Relaxed crystal structures

BaAg3F6 (Cmmm), relaxed in r2SCAN:
{"group": "Cmmm", "cell": {"a": 7.759, "b": 11.435, "c": 4.089}, "sites": [["Ag", "2a", 0, 0, 0], ["Ag", "4f", 0.25, 0.25, 0.5], ["Ba", "2b", 0.5, 0, 0], ["F", "4j", 0, 0.3594, 0.5], ["F", "8p", 0.1989, 0.1243, 0]]}

Ag3Hf2F14 (C2/m), relaxed in r2SCAN:
{"group": "C2/m", "cell": {"a": 9.332, "b": 6.709, "c": 9.127, "beta": 91.87}, "sites": [["Ag", "2a", 0, 0, 0], ["Ag", "4i", 0.1873, 0, 0.3949], ["Hf", "4i", 0.4092, 0, 0.7832], ["F", "2b", 0, 0.5, 0], ["F", "2c", 0, 0, 0.5], ["F", "4i", 0.2256, 0, 0.8772], ["F", "4i", 0.3884, 0, 0.2923], ["F", "8j", 0.0609, 0.2043, 0.1632], ["F", "8j", 0.1717, 0.3222, 0.3873]]}

K2AgF4 (Cmce), relaxed in r2SCAN:
{"group": "Cmce", "cell": {"a": 5.983, "b": 12.733, "c": 6.452}, "sites": [["K", "8f", 0, 0.1401, 0.4732], ["Ag", "4a", 0, 0, 0], ["F", "8e", 0.25, 0.4797, 0.25], ["F", "8f", 0, 0.1643, 0.0639]]}
